Relaxed crystal structures

Li3YI6 (C2/m), relaxed in r2SCAN+rVV10:
{"group": "C2/m", "cell": {"a": 7.418, "b": 12.839, "c": 7.409, "beta": 110.1}, "sites": [["Y", "2a", 0, 0, 0], ["Li", "4h", 0, 0.152, 0.5], ["Li", "2d", 0, 0.5, 0.5], ["I", "8j", 0.2472, 0.1642, 0.2614], ["I", "4i", 0.7485, 0, 0.2449]]}

Li3YI6 (P31m), relaxed in r2SCAN+rVV10:
{"group": "P31m", "cell": {"a": 7.58, "c": 7.285}, "sites": [["Y", "1a", 0, 0, 0], ["Li", "3c", 0.6673, 0, 0.4464], ["I", "3c", 0.3216, 0, 0.2835], ["I", "3c", 0.6587, 0, 0.8122]]}

Cs3YI6 (R-3), relaxed in r2SCAN+rVV10:
{"group": "R-3", "cell": {"a": 9.493, "c": 20.203}, "sites": [["Cs", "3a", 0, 0, 0], ["Cs", "6c", 0, 0, 0.2585], ["Y", "3b", 0, 0, 0.5], ["I", "18f", 0.0414, 0.2795, 0.5858]]}

K3YI6 (R3), relaxed in r2SCAN+rVV10:
{"group": "R3", "cell": {"a": 8.557, "c": 21.711}, "sites": [["Y", "3a", 0, 0, 0], ["K", "3a", 0, 0, 0.5079], ["K", "3a", 0, 0, 0.306], ["K", "3a", 0, 0, 0.7934], ["I", "9b", 0.2929, 0.0203, 0.9156], ["I", "9b", 0.6854, 0.9552, 0.0775]]}

Li3LuI6 (C2/m), relaxed in r2SCAN+rVV10:
{"group": "C2/m", "cell": {"a": 7.396, "b": 12.798, "c": 7.341, "beta": 110.27}, "sites": [["Lu", "2a", 0, 0, 0], ["Li", "4h", 0, 0.1507, 0.5], ["Li", "2d", 0, 0.5, 0.5], ["I", "8j", 0.2444, 0.1628, 0.2587], ["I", "4i", 0.7495, 0, 0.2402]]}

Li3LuI6 (C2), relaxed in r2SCAN+rVV10:
{"group": "C2", "cell": {"a": 7.546, "b": 13.064, "c": 7.495, "beta": 111.79}, "sites": [["Lu", "2a", 0, 0, 0], ["Li", "2a", 0, 0.3467, 0], ["Li", "4c", 0.1341, 0.6715, 0.3412], ["I", "4c", 0.2399, 0.172, 0.2482], ["I", "4c", 0.2683, 0.8484, 0.2464], ["I", "4c", 0.7679, 0.9963, 0.2429]]}

K3LuI6 (R3), relaxed in r2SCAN+rVV10:
{"group": "R3", "cell": {"a": 8.525, "c": 21.502}, "sites": [["Lu", "3a", 0, 0, 0], ["K", "3a", 0, 0, 0.5072], ["K", "3a", 0, 0, 0.3044], ["K", "3a", 0, 0, 0.7921], ["I", "9b", 0.2925, 0.025, 0.917], ["I", "9b", 0.6898, 0.9544, 0.0775]]}
